Relaxed surfaces of Fe6CoIrPt (P-3m1)

Miller indices refer to the conventional cell with roughly a = 4.2 Å, c = 15.3 Å. A slab's termination, or an adsorbate's site, needn't be the most stable one. Unless it was free, the lattice is the bulk crystal's, which may come from another functional.

A (0001) slab (2 Co, 12 Fe, 2 Ir and 2 Pt atoms, net moment 42.6 μB), relaxed in r2SCAN with the first 8 atoms held:
18
Lattice="4.1536 0 0 -2.0768 3.5971 0 0 0 28.7743" pbc="T T F"
Fe 2.077 1.199 11.46
Ir 0 0 12.305
Fe 0 2.398 13.194
Co 2.077 1.199 13.977
Fe 0 0 14.813
Co 0 2.398 15.649
Fe 2.077 1.199 16.431
Ir 0 0 17.321
Fe 0 0 7.464
Fe 0 2.398 8.186
Pt 2.077 1.199 8.762
Fe 0 0 9.799
Fe 0 2.398 10.634
Fe 0 2.398 18.141
Fe 2.077 1.199 19.028
Fe 0 0 19.932
Pt 0 2.398 20.673
Fe 2.077 1.199 21.463

A (0001) slab (4 Co, 24 Fe, 4 Ir and 4 Pt atoms, net moment 85.8 μB), relaxed in r2SCAN:
36
Lattice="4.1536 0 0 0 7.1943 0 0 0 29.6254" pbc="T T F"
Fe 0 7.192 7.502
Fe 0 2.47 8.114
Fe 2.077 5.884 8.089
Pt 2.077 1.166 8.771
Pt 0 4.815 8.916
Fe 2.077 3.56 9.673
Fe 0 0.016 9.825
Fe 0 2.408 10.581
Fe 2.077 5.985 10.613
Fe 2.077 1.197 11.426
Fe 0 4.795 11.473
Ir 0 0.006 12.329
Ir 2.077 3.59 12.282
Fe 0 2.398 13.202
Fe 2.077 5.993 13.203
Co 2.077 1.2 13.98
Co 0 4.793 13.98
Fe 0 0.001 14.829
Fe 2.077 3.596 14.797
Co 0 2.397 15.646
Co 2.077 5.998 15.645
Fe 2.077 1.199 16.423
Fe 0 4.798 16.423
Ir 0 0.007 17.344
Ir 2.077 3.592 17.296
Fe 0 2.4 18.2
Fe 2.077 5.996 18.152
Fe 2.077 1.189 19.044
Fe 0 4.806 19.012
Fe 2.077 3.581 19.801
Fe 0 0.037 19.953
Pt 2.077 5.977 20.709
Pt 0 2.431 20.854
Fe 2.077 1.127 21.511
Fe 0 4.907 21.537
Fe 2.077 3.6 22.124

A (11-20) slab (10 Co, 60 Fe, 10 Ir and 10 Pt atoms, net moment 212.7 μB), relaxed in r2SCAN:
90
Lattice="7.1943 0 0 0 15.3054 0 0 0 22.6273" pbc="T T F"
Fe 2.392 0.857 7.074
Fe 0.018 2.59 7.082
Fe 4.835 4.304 7.136
Fe 2.359 11.001 7.136
Fe 7.177 12.716 7.082
Fe 4.802 14.448 7.074
Fe 0 0 7.224
Pt 4.799 1.719 7.182
Fe 2.416 3.441 7.181
Fe 2.422 6.039 7.181
Fe 0 7.653 7.223
Fe 4.772 9.266 7.181
Fe 4.778 11.864 7.181
Pt 2.395 13.586 7.182
Ir 0.038 5.133 7.263
Co 4.826 6.804 7.349
Co 2.369 8.501 7.349
Ir 7.156 10.173 7.263
Fe 3.597 0 9.213
Fe 5.996 0.855 9.217
Pt 1.214 1.716 9.201
Fe 3.616 2.587 9.222
Fe 6.014 3.429 9.233
Fe 1.217 4.287 9.243
Ir 3.611 5.125 9.236
Ir 3.583 10.181 9.236
Fe 5.977 11.018 9.243
Fe 1.18 11.876 9.233
Fe 3.578 12.718 9.222
Pt 5.98 13.589 9.201
Fe 1.198 14.451 9.217
Fe 6.009 6.027 9.254
Co 1.212 6.819 9.275
Fe 3.597 7.653 9.255
Co 5.982 8.486 9.275
Fe 1.185 9.279 9.254
Fe 0 0 11.314
Fe 2.399 0.85 11.314
Pt 4.807 1.711 11.314
Fe 0.021 2.582 11.314
Fe 2.42 3.422 11.314
Fe 4.821 4.285 11.314
Ir 0.023 5.129 11.314
Fe 2.418 6.022 11.314
Co 4.805 6.812 11.314
Fe 0 7.653 11.314
Co 2.39 8.493 11.314
Fe 4.776 9.283 11.314
Ir 7.172 10.177 11.314
Fe 2.373 11.02 11.314
Fe 4.774 11.883 11.314
Fe 7.173 12.723 11.314
Pt 2.387 13.594 11.314
Fe 4.795 14.455 11.314
Fe 3.597 0 13.415
Fe 5.996 0.855 13.411
Pt 1.214 1.716 13.426
Fe 3.616 2.587 13.405
Fe 6.014 3.429 13.394
Fe 1.217 4.287 13.384
Ir 3.611 5.125 13.391
Fe 6.009 6.027 13.373
Co 1.212 6.819 13.352
Fe 3.597 7.653 13.372
Co 5.982 8.486 13.352
Fe 1.185 9.279 13.373
Ir 3.583 10.181 13.391
Fe 5.977 11.018 13.384
Fe 1.18 11.876 13.394
Fe 3.578 12.718 13.405
Pt 5.98 13.589 13.426
Fe 1.198 14.451 13.411
Co 4.826 6.804 15.278
Co 2.369 8.501 15.278
Fe 0 0 15.403
Pt 4.799 1.719 15.445
Fe 2.416 3.441 15.447
Ir 0.038 5.133 15.364
Fe 2.422 6.039 15.446
Fe 0 7.653 15.404
Fe 4.772 9.266 15.446
Ir 7.156 10.173 15.364
Fe 4.778 11.864 15.447
Pt 2.395 13.586 15.445
Fe 0.018 2.59 15.546
Fe 4.835 4.304 15.491
Fe 2.359 11.001 15.491
Fe 7.177 12.716 15.546
Fe 2.392 0.857 15.553
Fe 4.802 14.448 15.553

A (01-16) slab (10 Co, 60 Fe, 10 Ir and 10 Pt atoms, net moment 212.2 μB), relaxed in r2SCAN:
90
Lattice="4.1536 0 0 0 26.459 0 0 0 22.7769" pbc="T T F"
Fe 2.077 19.067 7.092
Fe 2.077 22.033 7.106
Fe 2.077 25.025 7.147
Fe 2.077 1.56 7.191
Fe 2.077 4.514 7.25
Fe 2.077 13.155 7.208
Fe 2.077 16.075 7.155
Pt 0 17.573 7.216
Fe 0 20.549 7.243
Pt 0 23.532 7.212
Fe 0 0.044 7.268
Ir 0 3.02 7.344
Fe 2.077 7.464 7.336
Fe 2.077 10.233 7.331
Fe 0 14.608 7.252
Co 0 5.961 7.444
Ir 0 11.712 7.377
Co 0 8.872 7.474
Fe 2.077 17.577 9.247
Fe 0 19.05 9.247
Pt 2.077 20.542 9.223
Fe 0 22.036 9.231
Fe 2.077 23.521 9.244
Pt 2.077 0.037 9.279
Fe 0 1.535 9.309
Fe 0 4.488 9.345
Fe 0 7.435 9.343
Ir 2.077 14.637 9.278
Fe 0 16.103 9.268
Fe 0 25.003 9.261
Fe 2.077 3.001 9.352
Ir 2.077 5.953 9.365
Co 2.077 8.864 9.403
Fe 0 10.296 9.386
Co 2.077 11.741 9.369
Fe 0 13.149 9.382
Ir 0 17.586 11.319
Fe 2.077 19.053 11.326
Fe 0 20.528 11.325
Fe 2.077 21.996 11.345
Pt 0 23.491 11.335
Fe 0 0 11.388
Fe 2.077 1.476 11.416
Pt 0 2.968 11.442
Fe 2.077 4.463 11.432
Fe 2.077 10.355 11.395
Co 0 11.781 11.425
Fe 2.077 13.229 11.388
Co 0 14.678 11.352
Fe 2.077 16.103 11.382
Fe 2.077 24.983 11.361
Fe 0 5.931 11.452
Fe 2.077 7.406 11.451
Ir 0 8.873 11.458
Fe 0 13.31 13.395
Co 2.077 14.718 13.408
Fe 0 16.163 13.391
Co 2.077 17.595 13.374
Fe 0 19.023 13.434
Ir 2.077 20.506 13.412
Fe 0 21.971 13.432
Fe 2.077 23.458 13.425
Fe 0 1.456 13.516
Fe 2.077 2.938 13.533
Fe 0 4.423 13.546
Fe 0 7.409 13.53
Fe 2.077 8.882 13.53
Fe 0 10.356 13.509
Ir 2.077 11.822 13.499
Fe 0 24.924 13.467
Pt 2.077 26.422 13.498
Pt 2.077 5.916 13.554
Co 0 17.587 15.303
Co 0 20.498 15.333
Ir 0 14.747 15.4
Fe 2.077 16.225 15.446
Fe 2.077 18.995 15.441
Ir 0 23.439 15.433
Fe 0 5.91 15.534
Fe 0 11.851 15.524
Fe 2.077 21.945 15.527
Fe 0 26.415 15.509
Fe 2.077 1.434 15.629
Pt 0 2.927 15.565
Pt 0 8.886 15.561
Fe 2.077 10.384 15.622
Fe 2.077 13.304 15.569
Fe 2.077 24.899 15.586
Fe 2.077 4.426 15.67
Fe 2.077 7.392 15.685

A (10-10) slab (6 Co, 36 Fe, 6 Ir and 6 Pt atoms, net moment 128.8 μB), relaxed in r2SCAN:
54
Lattice="4.1536 0 0 0 15.3054 0 0 0 23.9124" pbc="T T F"
Fe 0 14.306 7.152
Pt 0 1.562 7.266
Fe 0 4.201 7.261
Fe 0 9.129 7.287
Fe 0 11.752 7.297
Co 0 6.727 7.457
Fe 2.077 2.616 8.224
Fe 2.077 12.768 8.241
Ir 2.077 5.14 8.347
Fe 2.077 7.674 8.347
Ir 2.077 10.197 8.302
Fe 2.077 15.29 8.308
Fe 0 11.013 9.549
Pt 0 13.576 9.548
Fe 0 0.823 9.577
Fe 0 3.438 9.562
Fe 0 6.026 9.624
Co 0 8.49 9.59
Pt 2.077 1.733 10.73
Fe 2.077 9.291 10.723
Fe 2.077 11.879 10.741
Fe 2.077 4.303 10.753
Co 2.077 6.823 10.786
Fe 2.077 14.445 10.755
Ir 0 10.171 11.931
Fe 0 0 11.956
Fe 0 2.6 11.962
Ir 0 5.135 11.981
Fe 0 7.653 11.956
Fe 0 12.705 11.951
Co 2.077 8.482 13.127
Fe 2.077 0.861 13.158
Fe 2.077 3.426 13.172
Fe 2.077 6.014 13.189
Fe 2.077 11.002 13.16
Pt 2.077 13.572 13.183
Co 0 6.816 14.322
Fe 0 9.279 14.288
Fe 0 14.482 14.335
Pt 0 1.729 14.365
Fe 0 4.292 14.363
Fe 0 11.867 14.351
Fe 2.077 0.016 15.605
Ir 2.077 5.108 15.61
Fe 2.077 7.632 15.565
Ir 2.077 10.166 15.566
Fe 2.077 2.537 15.671
Fe 2.077 12.689 15.688
Co 0 8.578 16.456
Fe 0 3.553 16.616
Fe 0 6.177 16.625
Pt 0 13.744 16.646
Fe 0 11.105 16.652
Fe 0 0.999 16.761

A (01-11) slab (6 Co, 36 Fe, 6 Ir and 6 Pt atoms, net moment 129.3 μB), relaxed in r2SCAN with the first 21 atoms held:
54
Lattice="4.1536 0 0 -2.0768 15.7224 0 0 0 25.5843" pbc="T T F"
Fe 0 6.971 10.828
Fe 2.077 0.823 11.041
Fe 2.077 10.397 11.255
Fe 0 4.449 11.421
Fe 0 14.013 11.637
Co 2.077 8.008 11.816
Fe 0 1.926 12.014
Ir 0 11.537 12.218
Fe 2.077 5.557 12.392
Pt 2.077 15.145 12.602
Fe 0 9.096 12.792
Pt 2.077 3.047 12.982
Fe 2.077 12.634 13.192
Ir 0 6.654 13.366
Fe 2.077 0.543 13.571
Co 2.077 10.184 13.768
Fe 0 4.179 13.948
Fe 0 13.743 14.163
Fe 2.077 7.794 14.33
Fe 0 1.646 14.543
Fe 0 11.22 14.756
Fe 0 11.996 7.43
Fe 0 0.015 7.795
Fe 0 9.46 7.905
Fe 2.077 13.145 8.248
Fe 2.077 1.212 8.597
Co 0 7.165 8.584
Ir 2.077 10.695 8.682
Pt 0 14.401 8.855
Fe 0 4.685 8.98
Fe 2.077 8.276 9.268
Pt 0 2.217 9.506
Fe 0 11.828 9.729
Ir 2.077 5.832 9.835
Fe 2.077 15.39 10.09
Co 0 9.366 10.301
Fe 2.077 3.385 10.357
Fe 2.077 12.922 10.661
Fe 2.077 5.259 14.935
Fe 2.077 14.802 15.245
Co 0 8.825 15.286
Fe 2.077 2.765 15.607
Fe 0 6.394 15.847
Ir 2.077 12.35 15.751
Pt 2.077 0.275 16.049
Fe 2.077 9.896 16.326
Pt 0 3.875 16.497
Fe 0 13.508 16.595
Fe 0 1.392 16.945
Ir 2.077 7.462 16.911
Co 0 11.021 17.002
Fe 2.077 4.955 17.402
Fe 0 8.729 17.685
Fe 0 6.17 18.14

A (11-21) slab (10 Co, 60 Fe, 10 Ir and 10 Pt atoms, net moment 213.9 μB), relaxed in r2SCAN with the first 34 atoms held:
90
Lattice="7.1943 0 0 3.5971 15.4457 0 0 0 24.4953" pbc="T T F"
Co 5.995 8.132 10.359
Fe 8.393 8.908 10.465
Ir 3.597 9.789 10.584
Fe 5.995 10.626 10.698
Fe 8.393 11.476 10.813
Fe 3.597 12.309 10.926
Pt 5.995 13.182 11.045
Fe 8.393 14.044 11.161
Fe 3.597 14.887 11.276
Fe 2.398 0.285 11.39
Pt 4.796 1.147 11.507
Fe 7.194 2.02 11.626
Fe 2.398 2.853 11.739
Fe 4.796 3.702 11.854
Ir 7.194 4.539 11.968
Fe 2.398 5.421 12.087
Co 4.796 6.196 12.192
Fe 7.194 7.025 12.305
Co 2.398 7.853 12.417
Fe 4.796 8.629 12.523
Ir 7.194 9.51 12.642
Fe 9.592 10.347 12.756
Fe 4.796 11.196 12.871
Fe 7.194 12.03 12.984
Pt 9.592 12.903 13.102
Fe 4.796 13.765 13.219
Fe 7.194 14.608 13.334
Fe 5.995 0.006 13.448
Pt 1.199 0.867 13.565
Fe 3.597 1.74 13.684
Fe 5.995 2.574 13.797
Fe 1.199 3.423 13.912
Ir 3.597 4.26 14.026
Fe 5.995 5.141 14.145
Fe 6.884 -0.001 7.324
Fe 2.291 0.873 7.288
Pt 4.713 1.705 7.468
Fe 7.147 2.576 7.467
Fe 2.357 3.385 7.661
Fe 4.795 4.274 7.717
Ir 7.207 5.062 7.946
Fe 2.404 5.97 7.985
Co 4.815 6.707 8.247
Fe 7.195 7.568 8.233
Fe 4.781 9.168 8.408
Co 2.378 8.39 8.475
Ir 7.17 10.059 8.618
Fe 9.575 10.894 8.615
Fe 4.807 11.738 8.788
Fe 7.216 12.598 8.795
Pt 9.648 13.453 8.955
Fe 4.894 14.275 8.985
Fe 7.224 15.136 9.185
Fe 5.966 0.564 9.372
Pt 1.169 1.396 9.435
Fe 3.564 2.279 9.581
Fe 5.984 3.129 9.685
Fe 1.19 3.966 9.801
Ir 3.588 4.796 9.904
Fe 5.996 5.694 10.039
Co 8.398 6.473 10.165
Fe 3.6 7.294 10.258
Co 8.397 5.924 14.219
Fe 3.595 6.749 14.345
Co 5.989 7.572 14.441
Fe 8.389 8.352 14.564
Ir 3.601 9.242 14.696
Fe 6 10.081 14.796
Fe 8.396 10.932 14.922
Fe 3.636 11.762 14.995
Pt 6.038 12.664 15.196
Fe 8.377 13.556 15.404
Fe 3.594 14.337 15.418
Pt 4.797 0.635 15.579
Fe 5.962 15.223 15.589
Fe 7.211 1.447 15.826
Fe 2.409 2.306 15.812
Fe 4.82 3.171 16.005
Ir 7.226 3.983 15.991
Co 4.813 5.653 16.132
Fe 2.415 4.87 16.197
Co 2.375 7.317 16.349
Fe 7.197 6.468 16.369
Fe 4.781 8.063 16.62
Ir 7.167 8.963 16.654
Fe 2.39 9.713 16.888
Fe 4.846 10.638 16.908
Fe 7.258 11.433 17.111
Pt 9.686 12.229 17.094
Fe 4.829 13.112 17.28

A (01-12) slab (8 Co, 48 Fe, 8 Ir and 8 Pt atoms, net moment 171.1 μB), relaxed in r2SCAN with the first 28 atoms held:
72
Lattice="4.1536 0 0 0 16.9119 0 0 0 27.0006" pbc="T T F"
Ir 0 7.716 11.141
Fe 2.077 16.088 11.181
Pt 2.077 4.108 11.513
Fe 0 12.471 11.556
Fe 2.077 9.031 11.848
Pt 0 0.483 11.891
Fe 0 5.415 12.223
Ir 2.077 13.786 12.263
Fe 2.077 1.78 12.607
Co 0 10.25 12.6
Fe 2.077 6.686 12.95
Fe 0 15.061 12.989
Fe 0 3.06 13.33
Fe 2.077 11.516 13.33
Fe 0 7.972 13.671
Fe 2.077 16.347 13.709
Fe 2.077 4.341 14.053
Co 0 12.783 14.059
Fe 0 0.706 14.436
Ir 2.077 9.247 14.397
Pt 0 5.638 14.768
Fe 2.077 14.001 14.811
Pt 2.077 2.013 15.147
Fe 0 10.562 15.103
Fe 2.077 6.945 15.478
Ir 0 15.316 15.518
Fe 0 3.31 15.862
Co 2.077 11.78 15.856
Fe 0 5.021 7.292
Fe 2.077 13.262 7.475
Fe 2.077 1.304 7.661
Co 0 9.851 7.792
Fe 0 14.637 7.945
Ir 2.077 6.242 8.015
Pt 0 2.608 8.295
Fe 2.077 10.906 8.457
Fe 0 7.543 8.594
Pt 2.077 15.87 8.624
Fe 2.077 3.917 8.826
Ir 0 12.296 8.928
Fe 0 0.245 9.241
Co 2.077 8.71 9.367
Fe 0 5.152 9.708
Fe 2.077 13.528 9.776
Fe 2.077 1.529 10.045
Fe 0 10.006 10.102
Fe 2.077 6.446 10.439
Fe 0 14.837 10.448
Fe 0 2.813 10.801
Co 2.077 11.26 10.846
Fe 0 8.207 16.196
Fe 2.077 16.583 16.217
Fe 0 13.035 16.548
Fe 2.077 4.584 16.603
Fe 2.077 9.48 16.902
Fe 0 0.97 16.958
Co 2.077 14.299 17.239
Fe 0 5.895 17.285
Ir 0 10.784 17.706
Fe 2.077 2.216 17.813
Fe 0 15.474 18.164
Pt 2.077 7.147 18.274
Fe 2.077 12.108 18.299
Pt 0 3.509 18.398
Fe 0 8.485 18.607
Ir 2.077 16.776 18.668
Co 0 13.254 18.896
Fe 2.077 4.715 19.061
Fe 2.077 9.789 19.214
Fe 0 1.105 19.349
Fe 0 6.057 19.597
Fe 2.077 14.408 19.594

A (01-13) slab (8 Co, 48 Fe, 8 Ir and 8 Pt atoms, net moment 170.7 μB), relaxed in r2SCAN with the first 36 atoms held:
72
Lattice="4.1536 0 0 -2.0768 18.7273 0 0 0 28.4582" pbc="T T F"
Fe 0 4.896 11.518
Fe 0 17.341 11.546
Fe 2.077 11.032 11.593
Fe 0 0 12.036
Ir 2.077 6.277 12.011
Ir 0 12.45 12.061
Fe 2.077 1.387 12.525
Fe 0 7.695 12.479
Fe 2.077 13.831 12.554
Pt 0 2.788 13.004
Co 2.077 9.026 13.008
Fe 0 15.223 13.04
Fe 2.077 4.199 13.476
Fe 0 10.4 13.506
Fe 2.077 16.601 13.535
Fe 0 5.577 13.972
Co 2.077 11.774 14.004
Pt 0 18.012 14.007
Fe 0 0.686 14.486
Fe 2.077 6.969 14.458
Fe 0 13.105 14.533
Fe 2.077 2.073 14.976
Ir 0 8.35 14.951
Ir 2.077 14.523 15
Fe 2.077 9.768 15.418
Fe 0 3.459 15.465
Fe 0 15.904 15.494
Pt 2.077 4.861 15.944
Co 0 11.099 15.947
Fe 2.077 17.295 15.98
Fe 0 6.272 16.416
Fe 2.077 12.473 16.446
Fe 0 18.674 16.475
Pt 0 1.357 16.947
Fe 2.077 7.65 16.912
Co 0 13.847 16.944
Fe 0 11.18 7.423
Fe 2.077 12.627 7.726
Pt 0 13.963 8.21
Fe 2.077 15.382 8.545
Fe 0 8.953 8.818
Ir 2.077 10.421 9.067
Fe 0 16.664 9.204
Fe 2.077 18.067 9.53
Fe 0 11.817 9.638
Pt 2.077 0.694 10.108
Fe 2.077 13.186 10.12
Co 0 7.077 10.284
Fe 0 2.119 10.512
Fe 2.077 8.345 10.535
Fe 0 14.541 10.626
Fe 2.077 3.469 11.104
Co 0 9.732 11.083
Pt 2.077 15.948 11.057
Fe 0 9.023 17.396
Fe 2.077 15.14 17.447
Fe 2.077 2.757 17.473
Fe 0 4.162 17.814
Ir 2.077 10.389 17.893
Ir 0 16.588 17.949
Fe 0 11.821 18.309
Fe 2.077 17.967 18.338
Fe 2.077 5.502 18.451
Pt 0 6.931 18.828
Co 2.077 13.11 18.83
Fe 2.077 8.289 19.39
Fe 0 14.502 19.385
Co 2.077 15.727 19.643
Fe 0 9.674 19.782
Fe 2.077 10.982 20.346
Ir 0 12.409 20.665
Fe 2.077 13.729 21.153
